Relaxed structures: Fm-3m CaS(100) on P-3m1 CaMg2Sb2(0001)

8 cells of CaS(100) on 7 of CaMg2Sb2(0001), with [01-1] along [1-100]; the film is strained by +1.3% and +0.2% in the plane and +0.0% along its normal. The learned potential PET-MAD placed the film on the substrate, for up to three pairs of terminations. DFT then relaxed up to 6 Å on each side of the interface, with the rest of the substrate held and the rest of the film rigid, and the same atoms of each slab alone.

The interface (77 Ca, 42 Mg, 56 S and 42 Sb atoms), relaxed in r2SCAN+rVV10:
217
Lattice="0 8.0572 0 -16.2813 -4.0286 0 0 0 53.76" pbc="T T F"
Mg -13.958 -2.681 6.979
Mg -11.632 1.347 6.979
Mg -6.981 1.347 6.979
Mg -2.329 1.347 6.979
Mg -9.306 5.376 6.979
Mg -4.655 5.376 6.979
Mg -0.003 5.376 6.979
Sb -11.631 -1.34 7.573
Sb -6.979 -1.34 7.573
Sb -13.957 2.689 7.573
Sb -9.305 2.689 7.573
Sb -4.653 2.689 7.573
Sb -0.001 2.689 7.573
Sb -2.327 6.717 7.573
Ca -16.278 -4.027 9.53
Ca -13.952 0.002 9.53
Ca -9.3 0.002 9.53
Ca -4.648 0.002 9.53
Ca -11.626 4.031 9.53
Ca -6.974 4.031 9.53
Ca -2.322 4.031 9.53
Sb -13.955 -2.686 11.356
Sb -11.63 1.343 11.356
Sb -6.978 1.343 11.356
Sb -2.326 1.343 11.356
Sb -9.304 5.371 11.356
Sb -4.652 5.371 11.356
Sb 0 5.371 11.356
Mg -11.63 -1.343 12.284
Mg -6.978 -1.343 12.284
Mg -13.955 2.686 12.284
Mg -9.304 2.686 12.284
Mg -4.652 2.686 12.284
Mg 0 2.686 12.284
Mg -2.326 6.714 12.284
Mg -13.955 -2.686 14.262
Mg -11.63 1.343 14.262
Mg -6.978 1.343 14.262
Mg -2.326 1.343 14.262
Mg -9.304 5.371 14.262
Mg -4.652 5.371 14.262
Mg 0 5.371 14.262
Sb -11.63 -1.343 15.189
Sb -6.978 -1.343 15.189
Sb -13.955 2.686 15.189
Sb -9.304 2.686 15.189
Sb -4.652 2.686 15.189
Sb 0 2.686 15.189
Sb -2.326 6.714 15.189
Ca -13.955 0 17.042
Ca -9.304 0 17.042
Ca -4.652 0 17.042
Ca 0 0 17.042
Ca -11.63 4.029 17.042
Ca -6.978 4.029 17.042
Ca -2.326 4.029 17.042
Sb -13.955 -2.686 18.894
Sb -11.63 1.343 18.894
Sb -6.978 1.343 18.894
Sb -2.326 1.343 18.894
Sb -9.304 5.371 18.894
Sb -4.652 5.371 18.894
Sb 0 5.371 18.894
Mg -11.63 -1.343 19.822
Mg -6.978 -1.343 19.822
Mg -13.955 2.686 19.822
Mg -9.304 2.686 19.822
Mg -4.652 2.686 19.822
Mg 0 2.686 19.822
Mg -2.326 6.714 19.822
Mg -13.955 -2.686 21.8
Mg -11.63 1.343 21.8
Mg -6.978 1.343 21.8
Mg -2.326 1.343 21.8
Mg -9.304 5.371 21.8
Mg -4.652 5.371 21.8
Mg 0 5.371 21.8
Sb -11.63 -1.346 22.712
Sb -6.968 -1.337 22.721
Sb -13.965 2.691 22.721
Sb -9.305 2.682 22.712
Sb -4.649 2.678 22.741
Sb -0.004 2.678 22.741
Sb -2.326 6.716 22.732
Ca -13.963 0.002 24.515
Ca -9.33 -0.009 24.513
Ca -11.607 4.02 24.513
Ca -6.974 4.031 24.516
Ca -4.631 0.017 24.592
Ca -0.023 0.017 24.592
Ca -2.328 4.012 24.588
Sb -13.696 -2.672 26.441
Sb -11.847 1.341 26.422
Sb -7.243 1.357 26.442
Sb -9.093 5.369 26.422
Sb -4.577 5.384 26.439
Sb -0.082 5.384 26.439
Sb -2.329 1.431 26.627
Mg -15.96 -1.257 27.206
Mg -11.283 -1.248 27.24
Mg -9.658 2.781 27.24
Mg -4.979 2.771 27.205
Mg -6.79 -1.257 27.269
Mg -14.151 2.771 27.268
Mg -2.329 6.792 27.306
Ca -12.642 -3.07 29.729
S -14.711 -1.06 29.747
S -10.581 -1.084 29.736
Ca -12.48 0.961 29.724
Ca -8.301 0.959 29.728
S -10.362 2.945 29.737
S -6.234 2.968 29.747
Ca -8.464 4.99 29.724
S -6.413 -1.084 29.788
Ca -4.245 0.953 29.845
Ca -0.418 0.954 29.844
S -14.531 2.945 29.788
Ca -4.338 4.988 29.805
Ca -0.325 4.988 29.804
S -2.332 6.959 29.849
S -2.332 3.031 29.961
S -12.517 -3.079 32.571
Ca -14.57 -1.056 32.585
Ca -10.489 -1.065 32.578
Ca -6.411 -1.07 32.619
S -8.428 0.95 32.571
S -4.366 0.931 32.627
S -0.298 0.931 32.627
S -12.503 0.952 32.577
Ca -14.534 2.959 32.618
Ca -10.455 2.963 32.578
Ca -6.375 2.973 32.586
S -8.442 4.981 32.578
S -4.381 5.005 32.644
S -0.282 5.005 32.644
Ca -2.332 2.987 32.656
Ca -2.332 6.977 32.659
Ca -12.508 -3.076 35.439
S -14.543 -1.062 35.439
S -10.473 -1.062 35.439
S -6.402 -1.062 35.439
Ca -12.508 0.953 35.439
Ca -8.437 0.953 35.439
Ca -4.367 0.953 35.439
Ca -0.297 0.953 35.439
S -14.543 2.967 35.439
S -10.473 2.967 35.439
S -6.402 2.967 35.439
S -2.332 2.967 35.439
Ca -8.437 4.981 35.439
Ca -4.367 4.981 35.439
Ca -0.297 4.981 35.439
S -2.332 6.995 35.439
S -12.508 -3.076 38.28
Ca -14.543 -1.062 38.28
Ca -10.473 -1.062 38.28
Ca -6.402 -1.062 38.28
S -12.508 0.953 38.28
S -8.437 0.953 38.28
S -4.367 0.953 38.28
S -0.297 0.953 38.28
Ca -14.543 2.967 38.28
Ca -10.473 2.967 38.28
Ca -6.402 2.967 38.28
Ca -2.332 2.967 38.28
S -8.437 4.981 38.28
S -4.367 4.981 38.28
S -0.297 4.981 38.28
Ca -2.332 6.995 38.28
Ca -12.508 -3.076 41.122
S -14.543 -1.062 41.122
S -10.473 -1.062 41.122
S -6.402 -1.062 41.122
Ca -12.508 0.953 41.122
Ca -8.437 0.953 41.122
Ca -4.367 0.953 41.122
Ca -0.297 0.953 41.122
S -14.543 2.967 41.122
S -10.473 2.967 41.122
S -6.402 2.967 41.122
S -2.332 2.967 41.122
Ca -8.437 4.981 41.122
Ca -4.367 4.981 41.122
Ca -0.297 4.981 41.122
S -2.332 6.995 41.122
S -12.508 -3.077 43.938
S -12.508 0.952 43.938
S -8.438 0.952 43.938
S -4.367 0.952 43.938
S -0.297 0.952 43.938
S -8.438 4.981 43.938
S -4.367 4.981 43.938
S -0.297 4.981 43.938
Ca -14.541 -1.062 43.973
Ca -10.47 -1.062 43.973
Ca -6.4 -1.062 43.973
Ca -14.541 2.966 43.973
Ca -10.47 2.966 43.973
Ca -6.4 2.966 43.973
Ca -2.33 2.966 43.973
Ca -2.33 6.995 43.973
Ca -12.505 -3.079 46.722
Ca -12.505 0.95 46.722
Ca -8.435 0.95 46.722
Ca -4.364 0.95 46.722
Ca -0.294 0.95 46.722
Ca -8.435 4.978 46.722
Ca -4.364 4.978 46.722
Ca -0.294 4.978 46.722
S -14.54 -1.063 46.804
S -10.47 -1.063 46.804
S -6.4 -1.063 46.804
S -14.54 2.965 46.804
S -10.47 2.965 46.804
S -6.4 2.965 46.804
S -2.329 2.965 46.804
S -2.329 6.994 46.804

The strained slab of Fm-3m CaS(100) alone (56 Ca and 56 S atoms), relaxed in r2SCAN+rVV10:
112
Lattice="0 8.0572 0 -16.2813 -4.0286 0 0 0 30.24" pbc="T T F"
S -14.543 -1.063 6.595
S -10.473 -1.063 6.595
S -6.403 -1.063 6.595
S -14.543 2.965 6.595
S -10.473 2.965 6.595
S -6.402 2.965 6.595
S -2.332 2.965 6.596
S -2.332 6.994 6.596
Ca -12.508 -3.078 6.689
Ca -12.508 0.95 6.689
Ca -8.438 0.951 6.689
Ca -4.367 0.951 6.689
Ca -0.297 0.951 6.689
Ca -8.438 4.98 6.689
Ca -4.368 4.979 6.689
Ca -0.297 4.979 6.689
Ca -14.543 -1.063 9.437
Ca -10.474 -1.063 9.437
Ca -6.403 -1.063 9.437
Ca -14.544 2.966 9.437
Ca -10.473 2.966 9.436
Ca -6.403 2.966 9.437
Ca -2.332 2.966 9.437
Ca -2.333 6.995 9.437
S -12.508 -3.077 9.459
S -12.509 0.952 9.459
S -8.438 0.952 9.459
S -4.368 0.952 9.459
S -0.297 0.952 9.459
S -8.438 4.98 9.459
S -4.368 4.98 9.459
S -0.298 4.98 9.459
Ca -12.509 -3.076 12.28
S -14.544 -1.062 12.28
S -10.474 -1.062 12.28
S -6.403 -1.062 12.28
Ca -12.509 0.953 12.28
Ca -8.438 0.953 12.28
Ca -4.368 0.953 12.28
Ca -0.298 0.953 12.28
S -14.544 2.967 12.28
S -10.474 2.967 12.28
S -6.403 2.967 12.28
S -2.333 2.967 12.28
Ca -8.438 4.981 12.28
Ca -4.368 4.981 12.28
Ca -0.298 4.981 12.28
S -2.333 6.996 12.28
S -12.509 -3.076 15.122
Ca -14.544 -1.062 15.122
Ca -10.474 -1.062 15.122
Ca -6.403 -1.062 15.122
S -12.509 0.953 15.122
S -8.438 0.953 15.122
S -4.368 0.953 15.122
S -0.298 0.953 15.122
Ca -14.544 2.967 15.122
Ca -10.474 2.967 15.122
Ca -6.403 2.967 15.122
Ca -2.333 2.967 15.122
S -8.438 4.981 15.122
S -4.368 4.981 15.122
S -0.298 4.981 15.122
Ca -2.333 6.996 15.122
Ca -12.509 -3.076 17.963
S -14.544 -1.062 17.963
S -10.474 -1.062 17.963
S -6.403 -1.062 17.963
Ca -12.509 0.953 17.963
Ca -8.438 0.953 17.963
Ca -4.368 0.953 17.963
Ca -0.298 0.953 17.963
S -14.544 2.967 17.963
S -10.474 2.967 17.963
S -6.403 2.967 17.963
S -2.333 2.967 17.963
Ca -8.438 4.981 17.963
Ca -4.368 4.981 17.963
Ca -0.298 4.981 17.963
S -2.333 6.996 17.963
S -12.509 -3.076 20.779
Ca -14.542 -1.062 20.814
Ca -10.472 -1.062 20.814
Ca -6.401 -1.062 20.814
S -12.509 0.952 20.779
S -8.439 0.952 20.779
S -4.368 0.952 20.779
S -0.298 0.952 20.779
Ca -14.542 2.966 20.814
Ca -10.472 2.966 20.814
Ca -6.401 2.966 20.814
Ca -2.331 2.966 20.814
S -8.439 4.981 20.779
S -4.368 4.981 20.779
S -0.298 4.981 20.779
Ca -2.331 6.995 20.814
Ca -12.506 -3.079 23.564
S -14.541 -1.063 23.646
S -10.471 -1.063 23.646
S -6.401 -1.063 23.646
Ca -12.506 0.95 23.564
Ca -8.436 0.95 23.564
Ca -4.365 0.95 23.564
Ca -0.295 0.95 23.564
S -14.541 2.965 23.646
S -10.471 2.965 23.646
S -6.401 2.965 23.646
S -2.33 2.965 23.646
Ca -8.436 4.979 23.564
Ca -4.365 4.979 23.564
Ca -0.295 4.979 23.564
S -2.33 6.994 23.646
